Relaxed structures: In0.5Ga0.5Sb/In0.1875Al0.8125Sb on In0.25Al0.75Sb(001)

Each layer is strained to the substrate's lattice, and an alloy is one quasirandom cell.

A superlattice of the two layers (Al20Ga12In16Sb48), relaxed in r2SCAN:
96
Lattice="8.8459 0 0 0 8.8459 0 0 0 37.7469" pbc="T T T"
Ga 4.44 4.439 0.731
Ga 8.823 4.444 0.7
Ga 4.444 8.827 0.71
In 8.824 8.834 0.756
Sb 2.203 4.427 2.17
Sb 6.636 4.497 2.248
Sb 2.327 0.003 2.283
Sb 6.519 8.765 2.36
In 6.597 2.246 3.935
In 2.255 2.255 3.931
In 2.246 6.598 3.927
Ga 6.593 6.594 3.887
Sb 8.731 6.632 5.443
Sb 0.004 2.206 5.575
Sb 4.533 6.53 5.562
Sb 4.426 2.318 5.694
Ga 4.465 4.466 7.224
In 8.808 4.463 7.211
In 4.461 8.807 7.217
In 8.801 8.799 7.215
Sb 2.312 4.53 8.761
Sb 6.537 4.427 8.875
Sb 2.208 8.738 8.868
Sb 6.631 0.002 8.982
In 2.244 2.244 10.405
Ga 6.598 2.247 10.424
Ga 2.247 6.598 10.409
Ga 6.603 6.604 10.417
Sb 0.001 6.532 11.856
Sb 8.746 2.317 11.959
Sb 4.427 6.635 11.961
Sb 4.521 2.205 12.064
Ga 4.454 4.455 13.499
Ga 8.807 4.462 13.504
Ga 4.463 8.808 13.526
In 8.812 8.813 13.495
Sb 2.216 4.429 14.933
Sb 2.299 8.845 15.041
Sb 6.62 4.529 15.054
Sb 6.554 8.737 15.16
In 6.604 2.244 16.691
In 2.246 2.251 16.687
In 2.239 6.598 16.696
Ga 6.602 6.597 16.724
Sb 8.76 6.544 18.274
Sb 4.424 2.225 18.44
Sb 0.003 2.3 18.351
Sb 4.504 6.614 18.361
Al 4.437 4.44 19.919
Al 8.829 4.441 19.916
Al 4.439 8.826 19.881
In 8.833 8.823 19.914
Sb 2.222 4.445 21.429
Sb 6.621 4.426 21.463
Sb 2.316 8.826 21.489
Sb 6.531 8.842 21.522
Al 2.258 2.225 22.962
Al 6.589 2.224 22.998
Al 2.258 6.622 22.999
Al 6.588 6.621 23.006
Sb 0.009 2.209 24.404
Sb 0.002 6.637 24.419
Sb 4.414 2.22 24.58
Sb 4.421 6.625 24.596
In 0.003 0.004 26.121
Al 4.42 0.003 26.121
In 0.003 4.419 26.117
Al 4.42 4.419 26.115
Sb 2.296 0 27.742
Sb 6.55 0.002 27.738
Sb 2.307 4.422 27.725
Sb 6.539 4.421 27.722
Al 2.253 2.22 29.242
Al 6.592 2.22 29.242
Al 2.253 6.625 29.242
Al 6.592 6.625 29.242
Sb 0.001 2.292 30.69
Sb 0.002 6.554 30.694
Sb 4.422 2.203 30.817
Sb 4.421 6.642 30.821
In 0.003 0.003 32.317
Al 0.003 4.42 32.303
Al 4.42 4.42 32.318
Al 4.42 0.002 32.352
Sb 2.219 4.413 33.842
Sb 6.628 4.42 33.827
Sb 6.559 0.004 33.939
Sb 2.287 0.01 33.954
Al 2.237 2.245 35.437
Al 6.613 2.245 35.401
Al 2.236 6.603 35.396
Al 6.612 6.602 35.388
Sb 8.829 2.295 36.892
Sb 4.427 6.616 36.94
Sb 8.843 6.559 36.855
Sb 4.446 2.228 36.977
